Relaxed structures: P6222 NbGe2(10-10) on I-42d CdSnAs2(110)

3 cells of NbGe2(10-10) on 2 of CdSnAs2(110), with [1-21-3] along [1-10]; the film is strained by +3.9% and −0.8% in the plane and −0.7% along its normal. The learned potential PET-MAD placed the film on the substrate, for up to three pairs of terminations. DFT then relaxed up to 6 Å on each side of the interface, with the rest of the substrate held and the rest of the film rigid, and the same atoms of each slab alone.

The interface (44 As, 22 Cd, 54 Ge, 27 Nb and 22 Sn atoms), relaxed in r2SCAN+rVV10:
169
Lattice="5.0674 7.0182 0 -9.7201 7.0182 0 0 0 50.4" pbc="T T F"
As -4.935 6.305 7.405
As 2.459 6.305 7.405
As -0.15 2.714 7.674
As -2.477 9.732 7.674
Cd -5.174 3.846 8.261
Cd 2.219 3.846 8.261
Sn -2.75 7.201 8.265
Sn 4.644 7.2 8.265
Cd -5.932 6.981 9.794
Cd 1.462 6.981 9.794
Sn -1.194 3.55 9.924
Sn -3.52 10.568 9.924
As -8.466 6.177 9.955
As -1.072 6.177 9.955
As -5.974 9.634 9.996
As 1.42 9.633 9.996
Cd -0.014 0.013 12.142
As 0.027 2.658 12.093
Sn 2.511 3.5 12.123
As -4.835 6.132 12.095
As 2.559 6.132 12.095
Cd -2.34 7.031 12.142
As -2.299 9.677 12.093
Sn 0.185 10.518 12.123
Cd -1.163 3.509 14.273
As -8.494 6.157 14.292
As -1.1 6.157 14.292
Sn -6.023 7.018 14.273
Sn 1.371 7.018 14.273
As -5.983 9.634 14.254
As 1.411 9.634 14.254
Cd -3.489 10.527 14.273
Sn 0 0 16.437
Cd -4.86 3.509 16.437
Cd 2.534 3.509 16.437
As -4.797 6.157 16.418
As 2.597 6.157 16.418
Sn -2.326 7.018 16.437
As 0.041 2.616 16.457
As -2.286 9.634 16.457
As -3.634 2.648 18.621
Sn -1.163 3.509 18.601
As -1.123 6.125 18.582
Cd -6.023 7.018 18.601
Cd 1.371 7.018 18.601
As -5.96 9.666 18.621
Sn -3.489 10.527 18.601
As -3.449 13.143 18.582
As 0.063 2.648 20.746
As -2.263 9.666 20.746
Cd 0 0 20.765
Sn -4.86 3.509 20.765
Sn 2.534 3.509 20.765
As -4.82 6.125 20.785
As 2.574 6.125 20.785
Cd -2.326 7.018 20.765
Cd -1.163 3.509 22.93
As -8.494 6.157 22.949
As -1.1 6.157 22.949
Sn -6.023 7.018 22.93
Sn 1.371 7.018 22.93
As -5.983 9.634 22.91
As 1.411 9.634 22.91
Cd -3.489 10.527 22.93
As 0.129 2.59 25.032
As -4.751 6.095 25.019
Cd 2.563 3.592 25.051
As 2.576 6.214 25.116
Sn -2.312 7.081 25.09
Cd 0.13 10.474 25.075
Sn -4.644 14.007 25.1
As -2.375 9.691 25.186
Sn -1.177 3.564 27.047
Cd -6.111 6.98 27.064
As -5.933 9.579 27.147
As -1.123 6.195 27.23
As -3.645 2.777 27.293
Cd 1.365 7.153 27.288
As -3.506 13.111 27.291
Sn -3.463 10.449 27.493
Sn 2.335 3.249 29.166
Cd 4.659 7.051 29.175
As -0.229 2.739 29.355
As -5.062 6.299 29.435
As -1.642 9.646 29.354
As 2.215 5.89 29.523
Cd -2.29 6.849 29.601
Sn -3.662 3.96 29.669
Nb -6.116 4.532 31.231
Nb -1.252 4.383 31.289
Nb -6.081 11.83 31.347
Ge -0.186 6.816 31.661
Ge -5.039 6.96 31.78
Ge -2.258 9.194 31.775
Ge -7.035 9.319 31.779
Ge -2.402 2.147 31.915
Ge 4.961 6.987 31.89
Ge -3.549 11.571 32.329
Ge -3.7 4.548 32.495
Ge 1.209 4.572 32.481
Nb -7.336 6.903 33.227
Nb 0.112 9.169 33.206
Nb 0.013 2.26 33.279
Nb 2.543 6.819 33.274
Nb -2.468 6.87 33.279
Nb -4.761 9.231 33.251
Ge -6.158 4.529 34.005
Ge -1.226 4.577 34.027
Ge -5.976 11.544 34.064
Ge 0.025 6.868 34.614
Ge -2.313 9.231 34.645
Ge -2.451 2.236 34.657
Ge -4.906 6.871 34.662
Ge -7.241 9.241 34.651
Ge -4.761 13.88 34.651
Nb -3.686 4.545 35.398
Nb 1.249 4.552 35.377
Nb -3.528 11.566 35.392
Ge -7.304 6.897 36.039
Ge -4.821 9.21 36.041
Ge 0.093 9.2 36.033
Ge -0.036 2.188 36.052
Ge -2.379 6.902 36.054
Ge 2.55 6.902 36.05
Ge -6.138 4.546 36.769
Ge -1.209 4.546 36.769
Ge -6 11.564 36.769
Nb -2.482 2.206 37.504
Nb -4.865 6.886 37.506
Nb 0.065 6.886 37.506
Nb -7.273 9.224 37.504
Nb -2.344 9.224 37.504
Nb -4.726 13.904 37.506
Ge -3.67 4.548 38.279
Ge 1.259 4.548 38.279
Ge -3.532 11.566 38.279
Ge 0.015 2.22 38.928
Ge -7.366 6.879 38.936
Ge -2.437 6.879 38.936
Ge 2.492 6.879 38.936
Ge -4.775 9.238 38.928
Ge 0.154 9.238 38.928
Nb -6.136 4.548 39.592
Nb -1.207 4.548 39.592
Nb -5.997 11.566 39.592
Ge -2.506 2.201 40.318
Ge -4.846 6.897 40.313
Ge 0.083 6.897 40.313
Ge -7.297 9.22 40.318
Ge -2.368 9.22 40.318
Ge -4.707 13.916 40.313
Ge -3.679 4.548 41.133
Ge 1.25 4.548 41.133
Ge -3.541 11.566 41.133
Nb -0.064 2.235 41.718
Nb -7.29 6.858 41.719
Nb -2.361 6.858 41.719
Nb 2.568 6.858 41.719
Nb -4.855 9.253 41.718
Nb 0.074 9.253 41.718
Ge -6.143 4.548 42.456
Ge -1.214 4.548 42.456
Ge -6.005 11.566 42.456
Ge -2.666 2.303 43.022
Ge -4.686 6.799 43.02
Ge 0.243 6.799 43.02
Ge -7.457 9.321 43.022
Ge -2.528 9.321 43.022
Ge -4.547 13.817 43.02

The strained slab of P6222 NbGe2(10-10) alone (54 Ge and 27 Nb atoms), relaxed in r2SCAN+rVV10:
81
Lattice="5.0674 7.0182 0 -9.7201 7.0182 0 0 0 25.6" pbc="T T F"
Nb -6.135 4.552 7.015
Nb -1.206 4.551 7.014
Nb -5.996 11.569 7.014
Ge -2.246 2.152 7.242
Ge -5.096 6.953 7.244
Ge -0.167 6.952 7.245
Ge 4.761 6.953 7.244
Ge -7.036 9.17 7.242
Ge -2.107 9.171 7.243
Ge -3.67 4.559 8.043
Ge 1.259 4.559 8.043
Ge -3.532 11.576 8.043
Nb 0.03 2.221 8.786
Nb -7.376 6.896 8.787
Nb -2.447 6.897 8.787
Nb 2.482 6.897 8.787
Nb -4.761 9.239 8.786
Nb 0.169 9.239 8.786
Ge -6.137 4.557 9.629
Ge -1.208 4.557 9.629
Ge -5.999 11.575 9.629
Ge -2.438 2.236 10.156
Ge -4.908 6.879 10.156
Ge 0.021 6.879 10.156
Ge 4.95 6.879 10.155
Ge -7.229 9.254 10.155
Ge -2.299 9.254 10.156
Nb -3.672 4.558 10.947
Nb 1.257 4.558 10.947
Nb -3.534 11.577 10.947
Ge -0.03 2.191 11.599
Ge -7.316 6.925 11.6
Ge -2.387 6.925 11.6
Ge 2.542 6.925 11.6
Ge -4.821 9.209 11.599
Ge 0.109 9.209 11.599
Ge -6.138 4.557 12.329
Ge -1.209 4.557 12.329
Ge -6 11.575 12.329
Nb -2.482 2.217 13.064
Nb -4.864 6.897 13.066
Nb 0.065 6.897 13.066
Nb -7.273 9.235 13.064
Nb -2.344 9.235 13.064
Nb -4.726 13.915 13.066
Ge -3.67 4.56 13.84
Ge 1.26 4.56 13.84
Ge -3.531 11.578 13.84
Ge 0.016 2.231 14.488
Ge -7.366 6.891 14.496
Ge -2.437 6.891 14.496
Ge 2.492 6.891 14.496
Ge -4.775 9.249 14.488
Ge 0.154 9.249 14.488
Nb -6.135 4.56 15.153
Nb -1.206 4.56 15.153
Nb -5.997 11.578 15.153
Ge -2.506 2.213 15.878
Ge -4.845 6.909 15.874
Ge 0.084 6.909 15.874
Ge -7.297 9.231 15.878
Ge -2.368 9.231 15.878
Ge -4.707 13.927 15.874
Ge -3.679 4.56 16.694
Ge 1.25 4.56 16.694
Ge -3.541 11.578 16.694
Nb -0.063 2.247 17.278
Nb -7.29 6.869 17.28
Nb -2.361 6.869 17.28
Nb 2.569 6.869 17.28
Nb -4.854 9.265 17.278
Nb 0.075 9.265 17.278
Ge -6.143 4.559 18.017
Ge -1.214 4.559 18.017
Ge -6.004 11.577 18.017
Ge -2.666 2.314 18.582
Ge -4.685 6.81 18.581
Ge 0.244 6.81 18.581
Ge -7.457 9.332 18.582
Ge -2.528 9.332 18.582
Ge -4.547 13.828 18.581

The interface (44 As, 22 Cd, 54 Ge, 27 Nb and 22 Sn atoms), relaxed in r2SCAN+rVV10:
169
Lattice="5.0674 7.0182 0 -9.7201 7.0182 0 0 0 50.4" pbc="T T F"
As -4.935 6.305 7.191
As 2.459 6.305 7.191
As -0.15 2.714 7.461
As -2.477 9.732 7.461
Cd -5.174 3.846 8.047
Cd 2.219 3.846 8.047
Sn -2.75 7.201 8.051
Sn 4.644 7.2 8.051
Cd -5.932 6.981 9.58
Cd 1.462 6.981 9.58
Sn -1.194 3.55 9.71
As -8.466 6.177 9.742
As -1.072 6.177 9.742
Sn -3.52 10.568 9.71
As -5.974 9.634 9.782
As 1.42 9.633 9.782
Cd -0.014 0.013 11.928
As 0.027 2.658 11.88
Sn 2.511 3.5 11.909
As -4.835 6.132 11.882
As 2.559 6.132 11.882
Cd -2.34 7.031 11.928
As -2.299 9.677 11.88
Sn 0.185 10.518 11.909
As -5.983 9.634 14.04
As 1.411 9.634 14.04
Cd -1.163 3.509 14.059
As -8.494 6.157 14.079
As -1.1 6.157 14.079
Sn -6.023 7.018 14.059
Sn 1.371 7.018 14.059
Cd -3.489 10.527 14.059
Sn 0 0 16.224
As 0.041 2.616 16.243
Cd -4.86 3.509 16.224
Cd 2.534 3.509 16.224
As -4.797 6.157 16.204
As 2.597 6.157 16.204
Sn -2.326 7.018 16.224
As -2.286 9.634 16.243
As -3.634 2.648 18.407
Sn -1.163 3.509 18.388
As -1.123 6.125 18.368
Cd -6.023 7.018 18.388
Cd 1.371 7.018 18.388
As -5.96 9.666 18.407
Sn -3.489 10.527 18.388
As -3.449 13.143 18.368
As 0.063 2.648 20.532
As -2.263 9.666 20.532
Cd 0 0 20.552
Sn -4.86 3.509 20.552
Sn 2.534 3.509 20.552
As -4.82 6.125 20.571
As 2.574 6.125 20.571
Cd -2.326 7.018 20.552
Cd -1.163 3.509 22.716
As -8.494 6.157 22.735
As -1.1 6.157 22.735
Sn -6.023 7.018 22.716
Sn 1.371 7.018 22.716
As -5.983 9.634 22.696
As 1.411 9.634 22.696
Cd -3.489 10.527 22.716
Sn 5.021 7.034 24.838
As 0.071 2.623 24.874
As -4.784 6.167 24.891
As 2.57 6.164 24.875
Sn -2.297 7.058 24.893
As -2.306 9.679 24.936
Cd -7.15 10.538 24.869
Cd 0.197 10.521 24.857
Cd -6.162 7.185 26.913
As 1.503 9.444 26.902
Sn -1.139 3.496 27.035
As -0.999 6.116 26.974
As -3.503 13.123 26.992
As -6.075 9.785 27.149
Sn -3.589 10.473 27.094
Cd 1.614 6.791 27.343
Sn 2.425 4.43 28.825
Sn -4.878 3.537 28.873
Cd 0.311 0.52 28.962
Cd -2.469 6.759 29.035
As -5.021 6.129 29.067
As -2.313 9.472 29.219
As 0.157 3.12 29.276
As 2.358 7.659 30.707
Ge -3.36 3.021 30.956
Ge -1.988 5.138 31.36
Ge -6.494 10.969 31.385
Ge -0.403 0.303 31.519
Ge -4.982 6.269 31.501
Ge -3.459 9.85 31.49
Ge 0.536 4.498 32.166
Ge -7.446 6.712 32.236
Ge -0.994 9.198 32.277
Nb -1.32 2.538 32.867
Nb -2.874 7.336 32.911
Nb -5.742 8.77 32.893
Nb -4.406 11.994 32.907
Nb 2.365 6.334 32.965
Nb -4.319 4.145 33.062
Ge 1.329 2.147 33.516
Ge -0.236 6.863 33.553
Ge -1.826 11.494 33.675
Ge -2.018 4.935 34.227
Ge 1.556 8.754 34.219
Ge 4.561 7.292 34.3
Ge -3.616 9.62 34.334
Ge -6.613 11.072 34.288
Ge -5.049 6.452 34.357
Nb 0.527 4.507 35.082
Nb -7.654 6.862 35.076
Nb -1.019 9.2 35.115
Ge -1.305 2.551 35.67
Ge 2.347 6.473 35.712
Ge -2.829 7.221 35.694
Ge -5.826 8.822 35.694
Ge -4.408 11.922 35.707
Ge -4.255 4.114 35.754
Ge 1.287 2.187 36.4
Ge -0.236 6.849 36.403
Ge -1.802 11.544 36.428
Nb -2.065 4.912 37.16
Nb -5.042 6.463 37.162
Nb 4.553 7.252 37.16
Nb 1.576 8.802 37.162
Nb -3.616 9.591 37.16
Nb -6.593 11.142 37.162
Ge 0.532 4.523 37.91
Ge -7.637 6.862 37.91
Ge -1.019 9.201 37.91
Ge -1.31 2.6 38.604
Ge -4.239 4.097 38.611
Ge 2.38 6.437 38.611
Ge -2.861 7.279 38.604
Ge -5.789 8.776 38.611
Ge -4.412 11.958 38.604
Nb 1.307 2.18 39.281
Nb -0.243 6.859 39.281
Nb -1.794 11.538 39.281
Ge -2.05 4.91 40.043
Ge -5.051 6.46 40.041
Ge 4.568 7.25 40.043
Ge 1.568 8.8 40.041
Ge -3.601 9.589 40.043
Ge -6.601 11.139 40.041
Ge 0.534 4.517 40.594
Ge -7.636 6.857 40.594
Ge -1.017 9.196 40.594
Nb -1.275 2.571 41.399
Nb -4.275 4.126 41.402
Nb 2.343 6.465 41.402
Nb -2.825 7.25 41.399
Nb -5.826 8.804 41.402
Nb -4.376 11.929 41.399
Ge 1.305 2.168 42.292
Ge -0.246 6.847 42.292
Ge -1.796 11.526 42.292
Ge -2.086 4.683 42.949
Ge -5.002 6.699 42.945
Ge 4.532 7.022 42.949
Ge 1.616 9.039 42.945
Ge -3.637 9.361 42.949
Ge -6.553 11.378 42.945
Nb 0.535 4.51 43.221
Nb -7.634 6.85 43.221
Nb -1.016 9.189 43.221

The strained slab of P6222 NbGe2(10-10) alone (54 Ge and 27 Nb atoms), relaxed in r2SCAN+rVV10:
81
Lattice="5.0674 7.0182 0 -9.7201 7.0182 0 0 0 25.6" pbc="T T F"
Ge -0.512 0.463 6.998
Ge -2.063 5.142 6.998
Ge -4.975 6.239 6.998
Ge 1.643 8.578 6.998
Ge -3.614 9.821 6.998
Ge -6.526 10.918 6.998
Ge 0.565 4.52 7.564
Ge -7.604 6.86 7.564
Ge -0.986 9.199 7.564
Nb -1.252 2.676 8.295
Nb -4.237 4.026 8.296
Nb 2.382 6.365 8.296
Nb -2.803 7.355 8.295
Nb -5.787 8.704 8.296
Nb -4.354 12.034 8.295
Ge 1.34 2.181 8.97
Ge -0.211 6.86 8.97
Ge -1.762 11.538 8.97
Ge -2.017 4.96 9.681
Ge -5.025 6.419 9.68
Ge 4.602 7.3 9.681
Ge 1.593 8.759 9.68
Ge -3.567 9.639 9.681
Ge -6.576 11.098 9.68
Nb 0.563 4.521 10.467
Nb -7.606 6.86 10.467
Nb -0.988 9.2 10.467
Ge -1.258 2.558 11.081
Ge -4.235 4.143 11.082
Ge 2.384 6.483 11.082
Ge -2.809 7.237 11.081
Ge -5.786 8.822 11.082
Ge -4.36 11.915 11.081
Ge 1.338 2.182 11.803
Ge -0.212 6.86 11.803
Ge -1.763 11.539 11.803
Nb -2.033 4.915 12.537
Nb -5.011 6.465 12.539
Nb 4.585 7.254 12.537
Nb 1.608 8.804 12.539
Nb -3.584 9.593 12.537
Nb -6.562 11.144 12.539
Ge 0.564 4.525 13.287
Ge -7.606 6.864 13.287
Ge -0.987 9.204 13.287
Ge -1.279 2.602 13.981
Ge -4.207 4.099 13.988
Ge 2.411 6.439 13.988
Ge -2.83 7.281 13.981
Ge -5.758 8.778 13.988
Ge -4.381 11.96 13.981
Nb 1.339 2.182 14.657
Nb -0.212 6.861 14.657
Nb -1.763 11.54 14.657
Ge -2.019 4.912 15.419
Ge -5.019 6.462 15.418
Ge 4.6 7.252 15.419
Ge 1.599 8.802 15.418
Ge -3.569 9.591 15.419
Ge -6.57 11.141 15.418
Ge 0.565 4.519 15.971
Ge -7.604 6.859 15.971
Ge -0.986 9.198 15.971
Nb -1.243 2.573 16.776
Nb -4.244 4.128 16.778
Nb 2.374 6.467 16.778
Nb -2.794 7.252 16.776
Nb -5.795 8.806 16.778
Nb -4.345 11.931 16.776
Ge 1.337 2.171 17.669
Ge -0.214 6.849 17.669
Ge -1.765 11.528 17.669
Ge -2.055 4.685 18.326
Ge -4.971 6.701 18.322
Ge 4.563 7.024 18.326
Ge 1.647 9.041 18.322
Ge -3.606 9.364 18.326
Ge -6.522 11.38 18.322
Nb 0.566 4.513 18.598
Nb -7.603 6.852 18.598
Nb -0.984 9.191 18.598
